Relaxed structures from a DFT study of Ni substituting for Si at the coincidence interface of Si-terminated NiSi2(111) with Ti-terminated TiN(111)

They can include metastable forms and reference structures, such as a clean host or a free molecule. Learned potentials proposed many of the starting structures, and made any amorphous part.

A periodic cell (N36Ni36Si69Ti48), relaxed in r2SCAN with the first 45 atoms held:
189
Lattice="9.52 3.2978 0 -7.616 6.5957 0 0 0 25.4853" pbc="T T T"
N 3.16 1.16 19.832
N 0.298 1.735 19.925
N 5.089 3.35 19.925
N -3.524 4.99 19.925
N -2.553 2.259 19.969
N 7.909 2.808 19.999
N 2.236 3.923 19.963
N -0.642 4.45 19.999
N -6.387 5.575 19.963
N 4.115 6.116 19.999
N 1.256 6.656 20.042
N -1.602 7.174 19.963
Ti 4.713 1.685 20.968
Ti 1.928 2.243 20.968
Ti -4.779 6.147 20.968
Ti -0.06 0.109 21.111
Ti 3.859 4.474 21.111
Ti -1.936 5.493 21.111
Ti -0.968 2.774 21.222
Ti -3.791 3.374 21.222
Ti 6.621 3.927 21.222
Ti 0.981 4.978 21.207
Ti 2.846 7.258 21.207
Ti -0.061 7.733 21.207
Si 1.123 2.339 23.24
Si 5.199 2.334 23.24
Si -4.46 5.403 23.24
Si 2.999 5.609 23.225
Si -0.523 5.67 23.225
Si 1.291 8.69 23.225
Si -2.553 2.259 23.274
Ni 3.16 1.16 23.7
Ni -0.689 1.115 23.899
Ni -2.493 4.446 23.899
Ni 5.044 4.515 23.899
Ni 1.221 4.475 24.158
Ni 3.162 7.718 24.158
Ni -0.617 7.777 24.158
Si -0.659 3.339 24.746
Si 3.171 3.349 24.654
Si 6.956 3.378 24.746
Si -6.358 6.672 24.654
Si -2.567 6.651 24.654
Si 5.086 6.657 24.746
Si 1.256 6.656 24.872
Si 3.157 1.17 0.657
Si -0.654 1.165 0.763
Si -2.548 4.469 0.761
Si 5.057 4.477 0.763
Si 1.252 4.477 0.914
Si -0.645 7.769 0.912
Si 3.151 7.766 0.914
Ni -0.679 3.348 1.608
Ni 3.192 3.345 1.564
Ni 6.956 3.412 1.613
Ni -6.359 6.713 1.57
Ni -2.592 6.653 1.559
Ni 5.093 6.661 1.611
Ni 1.251 6.673 1.72
Si -2.556 2.28 2.44
Si 1.262 2.293 2.373
Si 5.07 2.255 2.371
Si -4.474 5.576 2.372
Si -0.677 5.562 2.385
Si 3.177 5.557 2.382
Si 1.254 8.898 2.388
Si -0.664 3.377 3.947
Si 3.185 3.367 3.918
Si -6.364 6.716 3.924
Si -2.578 6.666 3.914
Si 6.961 3.406 3.954
Si 1.248 6.687 4.002
Si 5.072 6.683 3.952
Ni 1.264 2.328 4.71
Ni 5.088 2.254 4.71
Ni -4.487 5.586 4.71
Ni -0.671 5.578 4.714
Ni 3.164 5.572 4.71
Ni 1.249 8.904 4.719
Ni -2.559 2.301 4.799
Si -0.622 1.202 5.506
Si 3.154 1.198 5.508
Si -2.573 4.523 5.535
Si 1.246 4.511 5.539
Si 5.046 4.455 5.497
Si -0.638 7.771 5.542
Si 3.144 7.781 5.509
Si -2.559 2.316 7.115
Si 1.269 2.33 7.076
Si 5.053 2.259 7.079
Si -4.473 5.633 7.075
Si -0.66 5.615 7.078
Si 3.136 5.583 7.067
Si 1.26 8.892 7.077
Ni -0.612 1.191 7.808
Ni 3.14 1.223 7.795
Ni 5.006 4.46 7.788
Ni 3.135 7.795 7.822
Ni 1.247 4.544 7.874
Ni -2.556 4.576 7.854
Ni -0.632 7.766 7.882
Si 6.951 3.392 8.516
Si 5.067 6.699 8.491
Si -0.655 3.41 8.57
Si -6.283 6.718 8.736
Si 1.262 6.709 8.748
Si 3.083 3.34 8.786
Si -2.64 6.803 8.809
Si -0.62 1.16 10.123
Si 5.008 4.47 10.094
Si 3.209 7.798 10.166
Si 1.168 4.575 10.307
Si -2.435 4.689 10.255
Si -0.627 7.689 10.318
Ni 6.977 3.415 10.739
Ni 5.168 6.643 10.701
Ni -0.73 3.331 10.806
Ni 3.041 3.502 11.145
Ni -6.357 6.606 11.096
Ni 1.407 6.783 11.114
Ni -2.589 6.878 11.196
Ni -0.609 5.589 11.613
Si -2.565 2.255 11.669
Si 0.942 2.276 11.699
Si 5.16 2.639 11.714
Si -4.324 5.319 11.667
Si 3.331 5.7 11.702
Si 1.165 8.969 11.682
Si 3.108 1.238 11.789
Ti 0.972 5.015 13.633
Ti -0.939 2.829 13.715
Ti 6.669 3.855 13.705
Ti -1.925 5.553 13.707
Ti 5.628 6.656 13.685
Ti 2.789 7.215 13.739
Ti -0.007 7.703 13.679
Ti 0.017 0.08 13.843
Ti 3.8 4.413 13.822
Ti 4.728 1.654 13.895
Ti 1.937 2.269 13.911
Ti -4.801 6.145 13.887
N -1.284 1.171 14.91
N 6.357 2.235 14.94
N 0.619 3.387 14.948
N -2.253 3.893 14.874
N -5.118 4.443 14.945
N 5.396 4.993 14.901
N 2.526 5.565 14.934
N -0.326 6.072 14.899
N 1.561 0.634 15.03
N 3.515 2.805 15.03
N -3.183 6.604 14.992
N 1.548 8.304 14.953
Ti -2.553 2.254 16.127
Ti -0.648 4.454 16.136
Ti 3.162 1.154 16.219
Ti 0.282 1.716 16.193
Ti 7.909 2.8 16.161
Ti 5.086 3.365 16.187
Ti 2.206 3.925 16.19
Ti -3.495 4.976 16.163
Ti -6.371 5.545 16.199
Ti 4.117 6.11 16.162
Ti 1.253 6.649 16.163
Ti -1.583 7.189 16.17
N 4.774 1.707 17.444
N 1.877 2.275 17.449
N -0.979 2.814 17.449
N -3.819 3.345 17.449
N -1.901 5.534 17.442
N -4.777 6.078 17.446
N -0.04 0.053 17.454
N 6.66 3.916 17.453
N 3.804 4.478 17.45
N 0.936 5.015 17.451
N 2.829 7.198 17.457
N -0.007 7.742 17.453
Ti 1.556 0.606 18.686
Ti -1.287 1.157 18.738
Ti 6.364 2.257 18.731
Ti 3.482 2.825 18.685
Ti 0.605 3.385 18.729
Ti -2.232 3.905 18.733
Ti -5.105 4.429 18.73
Ti 5.381 5.011 18.737
Ti -3.172 6.641 18.68
Ti 2.519 5.566 18.761
Ti -0.321 6.104 18.757
Ti 1.567 8.294 18.762

A periodic cell (N36Ni36Si69Ti48), relaxed in r2SCAN with the first 45 atoms held:
189
Lattice="9.52 3.2978 0 -7.616 6.5957 0 0 0 25.4853" pbc="T T T"
N 3.16 1.16 19.832
N 0.298 1.735 19.925
N 5.089 3.35 19.925
N -3.524 4.99 19.925
N -2.553 2.259 19.969
N 7.909 2.808 19.999
N 2.236 3.923 19.963
N -0.642 4.45 19.999
N -6.387 5.575 19.963
N 4.115 6.116 19.999
N 1.256 6.656 20.042
N -1.602 7.174 19.963
Ti 4.713 1.685 20.968
Ti 1.928 2.243 20.968
Ti -4.779 6.147 20.968
Ti -0.06 0.109 21.111
Ti 3.859 4.474 21.111
Ti -1.936 5.493 21.111
Ti -0.968 2.774 21.222
Ti -3.791 3.374 21.222
Ti 6.621 3.927 21.222
Ti 0.981 4.978 21.207
Ti 2.846 7.258 21.207
Ti -0.061 7.733 21.207
Si 1.123 2.339 23.24
Si 5.199 2.334 23.24
Si -4.46 5.403 23.24
Si 2.999 5.609 23.225
Si -0.523 5.67 23.225
Si 1.291 8.69 23.225
Si -2.553 2.259 23.274
Ni 3.16 1.16 23.7
Ni -0.689 1.115 23.899
Ni -2.493 4.446 23.899
Ni 5.044 4.515 23.899
Ni 1.221 4.475 24.158
Ni 3.162 7.718 24.158
Ni -0.617 7.777 24.158
Si -0.659 3.339 24.746
Si 3.171 3.349 24.654
Si 6.956 3.378 24.746
Si -6.358 6.672 24.654
Si -2.567 6.651 24.654
Si 5.086 6.657 24.746
Si 1.256 6.656 24.872
Si 3.16 1.16 0.655
Si -0.651 1.15 0.762
Si -2.542 4.46 0.761
Si 5.057 4.465 0.761
Si 1.253 4.464 0.914
Si -0.641 7.754 0.914
Si 3.155 7.75 0.914
Ni -0.675 3.329 1.608
Ni 3.19 3.332 1.563
Ni 6.956 3.395 1.609
Ni -2.59 6.643 1.564
Ni 5.102 6.648 1.607
Ni -6.352 6.696 1.564
Ni 1.256 6.656 1.729
Si 5.07 2.244 2.372
Si -2.552 2.259 2.44
Si 1.266 2.271 2.372
Si -0.675 5.541 2.383
Si 3.188 5.539 2.383
Si -4.471 5.558 2.372
Si 1.257 8.887 2.384
Si -0.661 3.34 3.948
Si 3.183 3.34 3.917
Si 6.962 3.377 3.949
Si -2.576 6.645 3.917
Si -6.355 6.682 3.918
Si 5.087 6.652 3.947
Si 1.257 6.655 4.01
Ni 5.081 2.239 4.712
Ni 1.264 2.282 4.712
Ni -0.675 5.538 4.711
Ni 3.19 5.541 4.71
Ni -4.48 5.55 4.711
Ni 1.255 8.886 4.712
Ni -2.552 2.259 4.802
Si -0.62 1.175 5.534
Si 3.16 1.158 5.503
Si 5.065 4.425 5.535
Si -2.579 4.473 5.534
Si 1.263 4.472 5.502
Si -0.637 7.742 5.502
Si 3.145 7.752 5.502
Si 5.06 2.224 7.082
Si -2.553 2.258 7.125
Si 1.288 2.272 7.081
Si -0.673 5.548 7.064
Si 3.18 5.538 7.064
Si -4.484 5.576 7.081
Si 1.263 8.88 7.065
Ni 3.16 1.159 7.786
Ni 1.28 4.492 7.812
Ni -0.629 7.717 7.812
Ni 3.118 7.757 7.813
Ni -0.609 1.165 7.861
Ni 5.049 4.42 7.861
Ni -2.576 4.488 7.86
Si 6.981 3.332 8.545
Si -0.632 3.383 8.543
Si 5.036 6.657 8.544
Si 1.256 6.656 8.661
Si 3.165 3.274 8.757
Si -6.292 6.703 8.757
Si -2.628 6.693 8.758
Si 1.31 4.48 10.152
Si -0.653 7.697 10.152
Si 3.115 7.788 10.152
Si -0.697 1.224 10.255
Si -2.583 4.381 10.254
Si 5.146 4.467 10.256
Ni 7.051 3.253 10.769
Ni -0.599 3.482 10.765
Ni 4.935 6.636 10.766
Ni 1.258 6.655 11.037
Ni 3.104 3.378 11.098
Ni -6.349 6.597 11.098
Ni -2.506 6.694 11.097
Ni -2.549 2.26 11.647
Si 0.982 2.262 11.666
Si 5.203 2.494 11.666
Si -4.322 5.318 11.665
Si -0.632 5.559 11.663
Si 3.153 5.569 11.665
Si 1.252 8.838 11.663
Si 3.161 1.159 11.785
Ti -0.944 2.83 13.672
Ti -3.854 3.368 13.672
Ti 6.655 3.878 13.673
Ti 0.958 5.045 13.691
Ti 2.798 7.206 13.693
Ti 0.008 7.719 13.691
Ti 0.011 0.07 13.812
Ti 3.787 4.431 13.814
Ti -1.938 5.575 13.811
Ti 4.725 1.673 13.897
Ti 1.931 2.26 13.896
Ti -4.798 6.143 13.895
N -1.289 1.173 14.875
N 6.36 2.254 14.932
N 0.611 3.385 14.933
N -2.245 3.897 14.874
N -5.111 4.437 14.933
N 5.394 5.005 14.875
N 2.531 5.572 14.949
N -0.323 6.093 14.949
N 1.555 8.304 14.949
N 1.551 0.633 15.019
N 3.506 2.816 15.019
N -3.197 6.626 15.018
Ti -2.553 2.26 16.104
Ti 3.159 1.161 16.217
Ti 0.273 1.717 16.181
Ti 7.909 2.811 16.159
Ti 5.084 3.38 16.182
Ti 2.203 3.922 16.186
Ti -0.647 4.448 16.159
Ti -3.497 4.978 16.181
Ti -6.371 5.547 16.186
Ti 4.118 6.114 16.16
Ti 1.255 6.656 16.177
Ti -1.587 7.203 16.185
N -0.039 0.056 17.449
N 4.77 1.715 17.446
N 1.873 2.277 17.445
N -0.98 2.812 17.448
N -3.819 3.345 17.448
N 6.66 3.918 17.448
N 3.802 4.481 17.449
N -1.902 5.538 17.448
N -4.781 6.083 17.446
N 0.938 5.018 17.456
N 2.832 7.201 17.456
N -0.005 7.75 17.456
Ti 1.554 0.607 18.681
Ti -1.287 1.159 18.736
Ti 6.364 2.259 18.732
Ti 3.483 2.827 18.682
Ti 0.606 3.385 18.732
Ti -2.233 3.904 18.735
Ti -5.107 4.431 18.732
Ti 5.382 5.012 18.736
Ti -3.174 6.641 18.682
Ti 2.521 5.566 18.759
Ti -0.322 6.106 18.759
Ti 1.567 8.297 18.759

A periodic cell (N36Ni36Si69Ti48), relaxed in r2SCAN with the first 45 atoms held:
189
Lattice="9.52 3.2978 0 -7.616 6.5957 0 0 0 25.4853" pbc="T T T"
N 3.16 1.16 19.832
N 0.298 1.735 19.925
N 5.089 3.35 19.925
N -3.524 4.99 19.925
N -2.553 2.259 19.969
N 7.909 2.808 19.999
N 2.236 3.923 19.963
N -0.642 4.45 19.999
N -6.387 5.575 19.963
N 4.115 6.116 19.999
N 1.256 6.656 20.042
N -1.602 7.174 19.963
Ti 4.713 1.685 20.968
Ti 1.928 2.243 20.968
Ti -4.779 6.147 20.968
Ti -0.06 0.109 21.111
Ti 3.859 4.474 21.111
Ti -1.936 5.493 21.111
Ti -0.968 2.774 21.222
Ti -3.791 3.374 21.222
Ti 6.621 3.927 21.222
Ti 0.981 4.978 21.207
Ti 2.846 7.258 21.207
Ti -0.061 7.733 21.207
Si 1.123 2.339 23.24
Si 5.199 2.334 23.24
Si -4.46 5.403 23.24
Si 2.999 5.609 23.225
Si -0.523 5.67 23.225
Si 1.291 8.69 23.225
Si -2.553 2.259 23.274
Ni 3.16 1.16 23.7
Ni -0.689 1.115 23.899
Ni -2.493 4.446 23.899
Ni 5.044 4.515 23.899
Ni 1.221 4.475 24.158
Ni 3.162 7.718 24.158
Ni -0.617 7.777 24.158
Si -0.659 3.339 24.746
Si 3.171 3.349 24.654
Si 6.956 3.378 24.746
Si -6.358 6.672 24.654
Si -2.567 6.651 24.654
Si 5.086 6.657 24.746
Si 1.256 6.656 24.872
Si 3.194 1.182 0.658
Si -0.616 1.173 0.765
Si -2.51 4.481 0.762
Si 5.099 4.49 0.764
Si 1.298 4.49 0.913
Si -0.603 7.778 0.916
Si 3.194 7.779 0.91
Ni -0.628 3.361 1.603
Ni 3.242 3.363 1.563
Ni 7.003 3.418 1.617
Ni -6.309 6.723 1.568
Ni -2.551 6.665 1.564
Ni 5.139 6.678 1.608
Ni 1.303 6.685 1.718
Si -2.502 2.293 2.424
Si 1.32 2.306 2.362
Si 5.12 2.267 2.376
Si -4.423 5.59 2.385
Si -0.624 5.576 2.377
Si 3.232 5.576 2.388
Si 1.312 8.91 2.389
Si -0.571 3.401 3.939
Si 3.276 3.394 3.918
Si -6.274 6.734 3.925
Si -2.497 6.688 3.921
Si 7.051 3.424 3.96
Si 1.345 6.71 4.002
Si 5.163 6.708 3.953
Ni 1.363 2.347 4.688
Ni 5.174 2.276 4.719
Ni -4.398 5.606 4.736
Ni -0.575 5.606 4.698
Ni 3.267 5.604 4.72
Ni 1.351 8.928 4.721
Ni -2.457 2.323 4.768
Si -0.52 1.232 5.503
Si 3.251 1.218 5.521
Si -2.464 4.538 5.522
Si 1.348 4.532 5.513
Si 5.164 4.484 5.488
Si -0.531 7.798 5.533
Si 3.24 7.812 5.545
Si -2.393 2.334 7.1
Si 5.197 2.29 7.091
Si 1.401 2.351 7.062
Si -0.519 5.635 7.063
Si 3.29 5.619 7.068
Si -4.36 5.663 7.118
Si 1.407 8.95 7.101
Ni -0.472 1.241 7.777
Ni 3.279 1.239 7.814
Ni 5.181 4.487 7.769
Ni -2.398 4.583 7.82
Ni 1.395 4.582 7.831
Ni -0.489 7.807 7.859
Ni 3.27 7.826 7.874
Si 5.224 6.713 8.476
Si 7.168 3.467 8.575
Si -0.446 3.386 8.667
Si 3.265 3.371 8.709
Si 1.407 6.716 8.701
Si -2.477 6.796 8.746
Si -6.205 6.797 8.869
Si 5.278 4.487 10.071
Si -2.309 4.578 10.119
Si 1.463 4.457 10.222
Si -0.451 7.838 10.186
Si 3.343 7.799 10.217
Ni 1.552 2.041 10.377
Ni 5.317 6.677 10.684
Ni 7.257 3.479 10.822
Ni -0.479 3.499 10.959
Ni 3.408 3.539 11.03
Ni 1.447 6.655 11.05
Ni -2.317 6.819 11.111
Ni -6.096 6.375 11.495
Si 3.285 1.242 11.672
Si -0.232 1.348 11.656
Si -2.471 2.333 11.681
Si 5.417 2.594 11.69
Si -4.009 5.317 11.738
Si -0.487 5.637 11.672
Si 3.483 5.704 11.671
Si 1.337 8.816 11.703
Ti 1.838 2.223 13.654
Ti -3.87 3.353 13.689
Ti 6.67 3.861 13.734
Ti 0.924 5.02 13.716
Ti 2.77 7.232 13.716
Ti -0.035 7.712 13.71
Ti -0.98 2.8 13.776
Ti 3.778 4.409 13.808
Ti -1.952 5.561 13.788
Ti -0.022 0.045 13.888
Ti 4.721 1.672 13.857
Ti -4.808 6.143 13.885
N 3.441 2.783 14.939
N 0.615 3.363 14.905
N -2.277 3.896 14.915
N -5.131 4.444 14.927
N 5.376 4.987 14.896
N 2.515 5.56 14.921
N 1.547 0.64 14.993
N -1.305 1.162 14.971
N 6.34 2.236 14.964
N -0.332 6.081 14.96
N -3.204 6.628 14.996
N 1.528 8.275 14.99
Ti 2.186 3.905 16.147
Ti 4.099 6.107 16.149
Ti 3.142 1.171 16.179
Ti 0.292 1.721 16.18
Ti -2.579 2.254 16.159
Ti 7.893 2.795 16.192
Ti 5.06 3.362 16.172
Ti -0.663 4.441 16.157
Ti -3.518 4.979 16.177
Ti -6.377 5.535 16.199
Ti 1.25 6.637 16.184
Ti -1.607 7.186 16.185
N 4.755 1.708 17.435
N 1.871 2.274 17.436
N 3.788 4.472 17.436
N -1.91 5.531 17.448
N -4.787 6.088 17.44
N -0.043 0.054 17.454
N -0.985 2.806 17.455
N -3.834 3.346 17.454
N 6.64 3.91 17.455
N 0.934 5.004 17.451
N 2.825 7.197 17.458
N -0.016 7.737 17.464
Ti 1.553 0.605 18.68
Ti -1.29 1.157 18.744
Ti 6.355 2.259 18.733
Ti 3.474 2.822 18.673
Ti 0.604 3.383 18.728
Ti -2.236 3.907 18.739
Ti -5.11 4.428 18.731
Ti 5.374 5.008 18.737
Ti -3.181 6.643 18.679
Ti 2.518 5.562 18.758
Ti -0.325 6.103 18.762
Ti 1.565 8.293 18.768

A periodic cell (N36Ni35Si70Ti48), relaxed in r2SCAN with the first 45 atoms held:
189
Lattice="9.52 3.2978 0 -7.616 6.5957 0 0 0 25.4853" pbc="T T T"
N 3.16 1.16 19.832
N 0.298 1.735 19.925
N 5.089 3.35 19.925
N -3.524 4.99 19.925
N -2.553 2.259 19.969
N 7.909 2.808 19.999
N 2.236 3.923 19.963
N -0.642 4.45 19.999
N -6.387 5.575 19.963
N 4.115 6.116 19.999
N 1.256 6.656 20.042
N -1.602 7.174 19.963
Ti 4.713 1.685 20.968
Ti 1.928 2.243 20.968
Ti -4.779 6.147 20.968
Ti -0.06 0.109 21.111
Ti 3.859 4.474 21.111
Ti -1.936 5.493 21.111
Ti -0.968 2.774 21.222
Ti -3.791 3.374 21.222
Ti 6.621 3.927 21.222
Ti 0.981 4.978 21.207
Ti 2.846 7.258 21.207
Ti -0.061 7.733 21.207
Si 1.123 2.339 23.24
Si 5.199 2.334 23.24
Si -4.46 5.403 23.24
Si 2.999 5.609 23.225
Si -0.523 5.67 23.225
Si 1.291 8.69 23.225
Si -2.553 2.259 23.274
Ni 3.16 1.16 23.7
Ni -0.689 1.115 23.899
Ni -2.493 4.446 23.899
Ni 5.044 4.515 23.899
Ni 1.221 4.475 24.158
Ni 3.162 7.718 24.158
Ni -0.617 7.777 24.158
Si -0.659 3.339 24.746
Si 3.171 3.349 24.654
Si 6.956 3.378 24.746
Si -6.358 6.672 24.654
Si -2.567 6.651 24.654
Si 5.086 6.657 24.746
Si 1.256 6.656 24.872
Si 3.192 1.188 0.65
Si -0.615 1.182 0.755
Si -2.515 4.487 0.754
Si 5.096 4.495 0.754
Si 1.294 4.496 0.905
Si -0.606 7.785 0.907
Si 3.187 7.785 0.902
Ni -0.633 3.371 1.591
Ni 3.238 3.372 1.552
Ni 7.004 3.43 1.594
Ni -6.312 6.732 1.558
Ni -2.553 6.671 1.555
Ni 5.129 6.682 1.588
Ni 1.296 6.689 1.705
Si 1.314 2.317 2.341
Si 5.121 2.281 2.344
Si -2.511 2.306 2.394
Si -4.428 5.593 2.358
Si -0.627 5.584 2.368
Si 3.225 5.585 2.374
Si 1.307 8.916 2.363
Si -0.583 3.421 3.917
Si 3.27 3.417 3.898
Si 7.048 3.447 3.922
Si -6.281 6.749 3.904
Si -2.502 6.705 3.9
Si 5.145 6.722 3.92
Si 1.33 6.726 3.981
Ni -2.477 2.348 4.723
Ni 5.183 2.304 4.67
Ni 1.353 2.371 4.661
Ni -4.405 5.614 4.695
Ni -0.587 5.622 4.692
Ni 3.249 5.629 4.705
Ni 1.337 8.942 4.681
Si 3.256 1.237 5.439
Si -0.545 1.253 5.436
Si 5.152 4.508 5.444
Si -2.481 4.553 5.494
Si 1.337 4.553 5.496
Si -0.542 7.82 5.501
Si 3.227 7.843 5.519
Si 5.21 2.332 7.031
Si -2.432 2.371 7.047
Si 1.391 2.375 7.01
Si -0.545 5.665 7.05
Si 3.266 5.668 7.046
Si 1.369 8.981 7.042
Si -4.354 5.684 7.06
Ni -0.518 1.28 7.689
Ni 3.31 1.27 7.698
Ni 5.163 4.534 7.719
Ni -2.423 4.605 7.798
Ni 1.375 4.607 7.821
Ni -0.506 7.838 7.831
Ni 3.247 7.895 7.859
Si 7.138 3.502 8.533
Si 5.188 6.755 8.453
Si -0.507 3.421 8.58
Si 3.274 3.405 8.601
Si -2.496 6.814 8.701
Si 1.391 6.781 8.68
Si -6.223 6.915 8.676
Si 5.207 4.486 10.027
Si -2.332 4.53 10.1
Si 1.439 4.592 10.165
Si -0.499 7.859 10.166
Si 3.307 7.9 10.224
Si 1.493 1.986 10.473
Ni 5.235 6.675 10.664
Ni 7.193 3.513 10.782
Ni -0.406 3.41 10.883
Ni 3.279 3.439 10.931
Ni 1.41 6.717 11.043
Ni -2.33 6.746 11.057
Si 3.404 5.655 11.644
Ni -6.14 6.489 11.601
Si -2.542 2.385 11.677
Si 5.375 2.621 11.7
Si -4.062 5.295 11.747
Si -0.496 5.574 11.667
Si 1.277 8.837 11.729
Si 3.364 1.2 11.793
Si -0.42 1.308 11.778
Ti 1.847 2.21 13.724
Ti -3.873 3.355 13.703
Ti 6.682 3.864 13.716
Ti 0.928 5.011 13.73
Ti 2.771 7.216 13.726
Ti -0.028 7.704 13.743
Ti -0.992 2.814 13.792
Ti 3.781 4.402 13.808
Ti -1.958 5.561 13.799
Ti -0.023 0.04 13.931
Ti 4.749 1.668 13.888
Ti -4.804 6.133 13.919
N 0.613 3.36 14.922
N -2.282 3.899 14.933
N 5.375 4.985 14.901
N 2.517 5.554 14.931
N 4.386 7.737 14.949
N 1.551 0.635 15.028
N -1.306 1.167 14.993
N 6.354 2.244 14.978
N 3.449 2.776 14.957
N -0.331 6.074 14.969
N -3.203 6.625 15.021
N 1.532 8.266 15.006
Ti 3.146 1.169 16.201
Ti 0.291 1.724 16.201
Ti -2.582 2.251 16.168
Ti 7.893 2.794 16.209
Ti 5.062 3.361 16.178
Ti 2.19 3.905 16.158
Ti -0.659 4.44 16.168
Ti -3.517 4.977 16.192
Ti -6.379 5.532 16.216
Ti 4.097 6.103 16.157
Ti 1.252 6.635 16.197
Ti -1.605 7.182 16.197
N 4.76 1.708 17.445
N 1.873 2.274 17.447
N 3.789 4.47 17.442
N -0.043 0.052 17.467
N -0.987 2.806 17.463
N -3.834 3.344 17.461
N 6.64 3.911 17.464
N 0.935 5.002 17.46
N -1.909 5.529 17.458
N -4.786 6.087 17.453
N 2.826 7.193 17.468
N -0.014 7.734 17.473
Ti 1.553 0.604 18.689
Ti -1.291 1.156 18.749
Ti 6.356 2.258 18.736
Ti 3.475 2.822 18.679
Ti 0.604 3.382 18.733
Ti -2.235 3.906 18.745
Ti -5.11 4.427 18.736
Ti 5.374 5.007 18.74
Ti -3.178 6.642 18.687
Ti 2.518 5.561 18.762
Ti -0.324 6.103 18.769
Ti 1.565 8.291 18.775
